Relaxed structures from a DFT study of an O vacancy holding one H in amorphous In-Ga-Zn oxide (In:Ga:Zn = 1:4:1)

They can include metastable forms and reference structures, such as a clean host or a free molecule. Learned potentials proposed many of the starting structures, and made any amorphous part.

A periodic cell (Ga48HIn12O101Zn12, charge +1), relaxed in r2SCAN:
174
Lattice="12.9534 0 0 0 12.9534 0 0 0 12.9534" pbc="T T T"
Ga 8.213 7.361 0.008
O 3.677 12.014 0.019
O 12.235 5.263 0.105
O 4.699 5.434 0.173
O 1.715 9.016 0.331
Ga 0.231 10.097 0.387
O 8.816 9.105 0.531
O 9.899 6.494 0.818
O 2.654 3.395 0.866
Ga 2.942 5.284 1.017
O 7.274 6.494 1.402
Zn 10.552 8.29 1.356
O 1.268 0.182 1.535
Zn 7.345 9.996 1.475
In 7.213 1.769 1.606
O 5.888 3.364 1.71
O 10.319 3.697 1.742
Zn 5.434 6.883 1.705
Ga 9.7 12.456 1.652
O 9.213 1.295 1.834
In 2.939 11.943 1.919
In 12.41 4.669 2.018
Zn 2.727 8.771 1.971
O 3.523 6.819 2.107
O 0.593 10.724 2.138
O 11.401 0.099 2.175
O 12.772 2.646 2.342
O 8.273 11.534 2.348
In 1.877 2.034 2.356
Ga 10.934 1.995 2.479
O 1.517 5.157 2.497
O 3.793 10.238 2.482
O 3.636 0.832 2.745
In 9.381 5.398 2.719
O 6.339 8.883 2.776
Ga 12.949 12.396 2.946
O 11.141 8.964 3.005
Zn 6.144 4.423 3.326
O 1.437 8.084 3.299
O 6.586 0.798 3.389
O 11.455 5.696 3.53
Ga 2.244 6.515 3.52
H 1.528 4.082 3.639
O 8.94 7.238 3.645
Ga 7.16 7.593 3.816
In 0.009 9.429 3.831
Ga 4.932 1.458 3.868
O 8.02 4.132 3.875
O 5.813 6.29 3.945
Zn 4.987 9.847 3.932
Ga 7.653 12.28 3.913
O 1.106 0.61 4.03
O 1.737 3.291 4.241
O 4.745 3.267 4.163
O 11.077 2.025 4.328
Ga 10.082 8.464 4.414
O 12.31 11.419 4.431
Zn 0.02 2.057 4.791
O 6.54 11.108 4.812
O 3.181 5.701 4.891
O 9.095 12.725 4.956
Ga 3.307 3.873 5.103
O 3.993 8.441 5.085
O 9.207 9.934 5.067
Zn 2.57 12.836 5.132
Ga 12.247 6.132 5.194
O 3.577 11.124 5.25
Ga 4.659 6.768 5.407
O 4.365 0.823 5.551
Ga 10.08 1.242 5.616
O 11.411 7.829 5.552
O 7.142 8.117 5.628
Ga 8.001 3.813 5.715
O 1.03 9.692 5.733
Ga 2.859 9.58 6.042
Ga 7.509 9.893 6.06
Ga 0.091 11.289 6.13
Ga 9.96 11.386 6.12
O 11.383 4.918 6.327
In 5.21 11.893 6.387
O 9.159 2.53 6.506
O 8.439 5.432 6.472
O 6.582 2.936 6.555
O 1.348 12.519 6.624
O 12.728 2.103 6.725
O 10.809 0.058 6.843
O 3.475 3.211 6.768
Ga 5.028 2.02 6.939
O 5.376 6.058 6.931
O 11.513 10.586 6.874
Ga 1.213 6.201 7.002
O 5.894 10.031 7.081
O 8.61 10.837 7.321
O 6.344 0.433 7.442
In 7.21 6.874 7.358
Ga 12.257 3.73 7.467
In 11.681 8.699 7.539
O 0.994 4.446 7.673
O 2.918 6.421 7.678
Ga 0.656 0.801 7.774
In 10.022 5.635 7.822
O 2.907 9.399 7.882
In 7.872 1.779 8.072
O 0.156 7.31 8.122
O 4.226 11.963 8.25
Ga 2.333 3.331 8.289
O 10.068 7.691 8.304
Ga 4.441 5.447 8.498
O 4.417 1.676 8.681
Ga 10.936 0.145 8.782
O 7.249 8.427 8.786
O 12.745 12.487 8.795
O 11.233 4.333 8.887
Ga 6.112 9.86 8.874
O 9.061 0.17 8.982
O 1.46 1.886 8.975
O 5.943 4.252 8.988
Zn 3.236 7.817 9.007
O 8.289 6.111 9.142
Ga 3.288 10.692 9.101
Ga 8.529 11.353 9.1
Ga 5.506 0.07 9.191
O 8.59 3.316 9.354
O 11.414 1.816 9.504
O 3.445 4.141 9.455
O 12.411 9.528 9.627
O 6.757 11.466 9.578
Ga 8.835 7.973 9.731
Ga 4.959 2.95 9.888
Ga 7.476 4.684 9.923
O 4.669 6.72 9.854
Ga 0.185 7.857 9.906
O 6.615 1.564 10.012
Ga 10.294 3.192 10.065
O 4.688 9.669 10.083
O 9.077 9.876 10.14
Ga 12.909 11.233 10.214
O 2.033 11.413 10.206
O 1.923 8.09 10.416
O 10.983 11.913 10.443
Zn 0.207 2.082 10.56
O 4.689 12.716 10.848
O 12.384 6.512 10.909
O 1.21 3.675 11.241
Ga 2.913 12.577 11.348
O 9.486 7.366 11.406
Ga 7.588 1.492 11.546
O 9.431 1.648 11.54
O 10.101 4.394 11.485
O 6.654 5.09 11.522
Ga 5.358 6.489 11.559
Ga 10.68 0.296 11.705
O 2.014 1.165 11.732
O 4.58 2.937 11.723
Ga 0.57 5.293 11.773
O 6.736 7.834 11.764
Ga 5.483 9.226 11.769
In 10.047 10.089 11.923
Ga 2.72 2.871 12.034
Ga 10.777 6.059 12.045
O 12.079 1.395 12.116
Ga 2.469 7.861 12.117
O 0.24 11.455 12.09
O 4.268 7.993 12.422
Ga 5.478 12.186 12.445
O 2.034 6.107 12.56
O 7.552 2.954 12.729
Zn 0.452 0.312 12.821
O 6.166 10.532 12.827
O 6.784 0.429 12.893
Zn 9.556 3.263 12.946
Ga 5.866 3.947 12.87
O 11.635 9.207 12.94
O 9.93 11.981 12.867

A periodic cell (Ga48HIn12O101Zn12, charge +1), relaxed in HSE06:
174
Lattice="12.9534 0 0 0 12.9534 0 0 0 12.9534" pbc="T T T"
Zn 9.551 3.253 0.005
Ga 8.201 7.366 0.016
O 3.699 12.036 0.007
O 12.238 5.288 0.132
O 4.686 5.427 0.166
O 1.697 9.005 0.32
Ga 0.217 10.088 0.365
O 8.81 9.108 0.533
O 9.883 6.487 0.841
O 2.647 3.39 0.87
Ga 2.931 5.282 1.013
O 7.237 6.547 1.401
Zn 10.544 8.291 1.369
O 1.285 0.178 1.532
Zn 7.347 10.009 1.482
In 7.207 1.756 1.584
Ga 9.705 12.477 1.645
O 5.917 3.368 1.703
Zn 5.403 6.891 1.675
O 9.21 1.31 1.823
O 10.326 3.697 1.759
In 2.985 11.988 1.901
In 12.422 4.663 2.025
Zn 2.696 8.792 1.968
O 3.507 6.823 2.094
O 0.55 10.723 2.108
O 11.398 0.115 2.185
O 8.285 11.556 2.348
In 1.871 2.033 2.357
O 12.776 2.65 2.357
Ga 10.934 2.002 2.495
O 1.518 5.158 2.497
O 3.743 10.266 2.506
O 3.646 0.859 2.739
In 9.428 5.392 2.765
O 6.349 8.924 2.804
Ga 0.002 12.4 2.929
O 11.164 8.904 3.037
Zn 6.172 4.426 3.328
O 1.432 8.08 3.303
O 6.589 0.798 3.369
O 11.472 5.671 3.544
Ga 2.245 6.517 3.512
H 1.547 4.079 3.631
O 8.936 7.235 3.641
Ga 7.157 7.598 3.801
In 0.025 9.45 3.796
Ga 4.944 1.466 3.866
O 8.041 4.156 3.901
O 5.813 6.299 3.943
Zn 4.973 9.857 3.932
Ga 7.662 12.29 3.914
O 1.118 0.607 4.02
O 1.762 3.292 4.223
O 4.769 3.271 4.168
O 11.074 2.014 4.339
Ga 10.078 8.449 4.436
O 12.333 11.418 4.412
Zn 0.021 2.041 4.792
O 6.554 11.13 4.824
O 3.188 5.704 4.879
O 9.097 12.721 4.967
Ga 3.323 3.878 5.091
O 3.997 8.445 5.091
O 9.216 9.937 5.064
Ga 12.229 6.128 5.217
Zn 2.578 12.838 5.152
O 3.593 11.131 5.272
Ga 4.662 6.772 5.399
O 4.383 0.825 5.544
Ga 10.079 1.231 5.626
O 11.343 7.779 5.61
O 7.168 8.117 5.624
Ga 8.008 3.813 5.735
O 1.047 9.697 5.7
Ga 2.866 9.584 6.043
Ga 7.519 9.895 6.051
Ga 0.099 11.275 6.109
Ga 9.965 11.378 6.127
O 11.365 4.906 6.334
In 5.228 11.895 6.391
O 9.145 2.51 6.511
O 8.435 5.428 6.497
O 6.585 2.941 6.571
O 1.327 12.523 6.617
O 12.723 2.103 6.727
O 10.812 0.047 6.848
O 3.468 3.201 6.751
O 11.527 10.565 6.847
Ga 5.032 2.022 6.935
O 5.368 6.094 6.942
Ga 1.198 6.198 7.007
O 5.916 10.039 7.078
O 8.633 10.812 7.33
O 6.35 0.438 7.438
In 7.209 6.881 7.352
Ga 12.243 3.727 7.467
In 11.667 8.695 7.554
O 0.977 4.443 7.673
O 2.904 6.41 7.675
Ga 0.645 0.799 7.773
In 10.023 5.651 7.822
O 2.916 9.405 7.88
In 7.87 1.777 8.081
O 0.152 7.319 8.126
O 4.246 11.957 8.245
Ga 2.325 3.333 8.266
O 10.089 7.679 8.354
Ga 4.431 5.456 8.499
O 4.426 1.675 8.672
Ga 10.932 0.154 8.785
O 7.259 8.422 8.784
O 12.742 12.496 8.804
O 11.206 4.328 8.875
Ga 6.127 9.859 8.867
O 9.059 0.165 8.967
O 1.456 1.89 8.959
O 5.926 4.26 8.991
Zn 3.203 7.809 9
O 8.28 6.108 9.136
Ga 3.306 10.693 9.099
Ga 8.543 11.345 9.102
Ga 5.519 0.071 9.181
O 8.573 3.305 9.38
O 3.437 4.135 9.431
O 11.404 1.824 9.508
O 12.416 9.525 9.622
O 6.772 11.461 9.567
Ga 8.829 7.962 9.748
Ga 4.943 2.955 9.877
Ga 7.46 4.687 9.913
O 4.643 6.716 9.861
Ga 0.17 7.849 9.911
O 6.615 1.56 10.007
Ga 10.285 3.199 10.067
O 4.706 9.675 10.076
O 9.078 9.87 10.162
Ga 12.9 11.23 10.202
O 2.053 11.417 10.2
O 1.906 8.075 10.422
O 10.973 11.919 10.43
Zn 0.208 2.085 10.555
O 4.705 12.707 10.834
O 12.373 6.509 10.924
O 1.203 3.677 11.259
Ga 2.934 12.583 11.33
O 9.46 7.336 11.424
Ga 7.593 1.498 11.533
O 9.432 1.636 11.545
O 10.135 4.374 11.507
O 6.64 5.083 11.515
Ga 5.352 6.485 11.553
Ga 10.687 0.295 11.696
O 2.032 1.161 11.728
O 4.567 2.946 11.711
Ga 0.557 5.294 11.786
O 6.726 7.829 11.756
Ga 5.481 9.219 11.759
In 10.022 10.096 11.945
Ga 2.712 2.87 12.04
O 12.096 1.368 12.105
Ga 10.764 6.051 12.07
Ga 2.465 7.852 12.116
O 0.238 11.44 12.068
O 4.262 7.994 12.416
Ga 5.496 12.182 12.424
O 2.026 6.104 12.56
O 7.546 2.95 12.719
Zn 0.477 0.29 12.803
O 6.158 10.525 12.819
O 6.79 0.428 12.878
Ga 5.859 3.944 12.863
O 11.609 9.216 12.941
O 9.95 11.983 12.87
